Relaxed surfaces of Sc4SSe3Cl4 (Pm)

Miller indices refer to the conventional cell with roughly a = 6.5 Å, b = 7.6 Å, c = 6.2 Å, beta = 90.3°. A slab's termination, or an adsorbate's site, needn't be the most stable one. Unless it was free, the lattice is the bulk crystal's, which may come from another functional.

A (001) slab (8 Cl, 2 S, 8 Sc and 6 Se atoms), relaxed in r2SCAN+D4 with the first 8 atoms held:
24
Lattice="6.5437 0 0 0 7.5203 0 0 0 24.0933" pbc="T T F"
S 3.695 0 10.38
Cl 0.395 1.867 10.368
Cl 0.395 5.653 10.368
Se 3.689 3.76 10.544
Se 2.477 1.884 13.55
Se 2.477 5.637 13.55
Cl 5.786 0 13.734
Cl 5.766 3.76 13.753
Se 2.605 1.886 7.442
Se 2.605 5.635 7.442
Cl 5.911 0 7.644
Cl 5.887 3.76 7.658
Sc 1.66 0 8.965
Sc 4.654 1.859 9.049
Sc 1.625 3.76 8.955
Sc 4.654 5.661 9.049
Sc 1.53 0 15.067
Sc 1.499 3.76 15.06
Sc 4.526 1.861 15.152
Sc 4.526 5.66 15.152
S 3.566 0 16.479
Cl 0.273 1.866 16.464
Cl 0.273 5.654 16.464
Se 3.558 3.76 16.658

A (010) slab (16 Cl, 4 S, 16 Sc and 12 Se atoms), relaxed in r2SCAN+D4:
48
Lattice="8.8542 0 0 0.6323 9.016 0 0 0 29.9406" pbc="T T F"
Cl 1.436 8.96 7.139
Se 5.83 7.293 7.251
Sc 8.126 7.928 7.83
Se 3.73 1.539 9.058
Sc 1.381 0.971 9.427
Cl 3.451 5.256 9.44
Sc 5.829 5.948 9.426
Se 8.542 5.999 9.374
Cl 7.482 0.66 9.594
Sc 3.514 3.2 10.963
S 1.042 2.761 11.083
Cl 6.077 3.912 11.119
S 5.796 7.459 11.341
Cl 2.018 8.253 11.253
Sc 8.251 7.701 11.361
Sc 1.32 1.233 13.034
Se 3.888 1.498 12.988
Cl 7.612 0.579 13.135
Cl 3.476 5.1 13.07
Sc 5.996 5.714 13.118
Se 8.604 5.932 13.17
Se 0.974 2.97 14.921
Sc 3.57 3.225 14.876
Cl 6.118 3.856 14.98
Se 5.718 7.478 15.019
Cl 2.007 8.364 14.96
Sc 8.314 7.733 15.064
Sc 1.252 1.206 16.823
Se 3.86 1.424 16.771
Cl 3.501 5.087 16.806
Cl 7.587 0.592 16.871
Sc 6.063 5.741 16.906
Se 8.631 6.006 16.952
S 1.053 2.951 18.599
Sc 3.508 3.193 18.58
Cl 6.129 3.745 18.687
Cl 1.967 8.42 18.822
S 5.785 7.269 18.858
Sc 8.257 7.708 18.978
Cl 3.371 5.168 20.347
Cl 7.562 0.748 20.501
Sc 1.085 1.44 20.514
Sc 6.124 5.479 20.513
Se 3.798 1.491 20.566
Se 8.473 6.047 20.883
Sc 3.383 3.42 22.11
Se 1.087 2.785 22.69
Cl 5.547 4.452 22.802

A (101) slab (12 Cl, 3 S, 12 Sc and 9 Se atoms), relaxed in r2SCAN+D4 with the first 12 atoms held:
36
Lattice="7.5203 0 0 0 9.0381 0 0 0 26.7489" pbc="T T F"
Se 1.884 5.355 11.866
Se 5.637 5.355 11.866
Sc 3.76 7.096 12.321
Sc 0 7.08 12.35
Cl 1.867 8.954 12.53
Cl 5.653 8.954 12.53
Cl 0 3.038 14.235
Cl 3.76 3.065 14.235
Sc 1.858 4.92 14.43
Sc 5.662 4.92 14.43
S 0 6.527 14.766
Se 3.76 6.641 14.883
Se 1.883 1.292 7.482
Se 5.638 1.292 7.482
Cl 1.872 4.741 7.92
Cl 5.649 4.741 7.92
Sc 0 3.024 8.14
Sc 3.76 3.046 8.103
Cl 0 7.87 9.806
Cl 3.76 7.896 9.801
Sc 1.86 0.697 10
Sc 5.661 0.697 10
S 0 2.297 10.461
Se 3.76 2.41 10.574
Se 1.888 0.534 16.195
Se 5.633 0.534 16.195
Sc 0 2.252 16.772
Sc 3.76 2.278 16.752
Cl 1.866 4.118 16.958
Cl 5.654 4.118 16.958
Sc 1.863 8.993 18.679
Sc 5.657 8.993 18.679
Cl 0 7.274 18.95
Cl 3.76 7.297 18.906
S 0 1.591 19.134
Se 3.76 1.706 19.279

A (10-1) slab (12 Cl, 3 S, 12 Sc and 9 Se atoms), relaxed in r2SCAN+D4 with the first 16 atoms held:
36
Lattice="7.5203 0 0 0 8.8542 0 0 0 29.6979" pbc="T T F"
Cl 0 6.055 11.958
Cl 3.76 6.057 11.985
Cl 1.867 3.428 13.232
Cl 5.653 3.428 13.232
Sc 1.858 5.993 13.849
Sc 5.662 5.993 13.849
Se 1.884 8.581 14.104
Se 5.637 8.581 14.104
S 0 5.77 15.475
Se 3.76 5.662 15.598
Sc 0 8.218 15.858
Sc 3.76 8.249 15.872
Cl 0 1.944 16.466
Cl 3.76 1.946 16.493
Cl 1.867 8.171 17.74
Cl 5.653 8.171 17.74
Cl 0 0.801 7.624
Cl 3.76 0.884 7.632
Sc 1.861 1.322 9.275
Sc 5.659 1.322 9.275
Se 1.888 3.871 9.577
Se 5.633 3.871 9.577
S 0 1.055 10.959
Se 3.76 0.929 11.074
Sc 0 3.469 11.35
Sc 3.76 3.494 11.373
Sc 1.861 1.887 18.351
Sc 5.659 1.887 18.351
Se 1.885 4.445 18.695
Se 5.635 4.445 18.695
S 0 1.58 19.985
Se 3.76 1.464 20.12
Sc 0 3.968 20.482
Sc 3.76 3.997 20.506
Cl 1.871 4.37 22.16
Cl 5.65 4.37 22.16
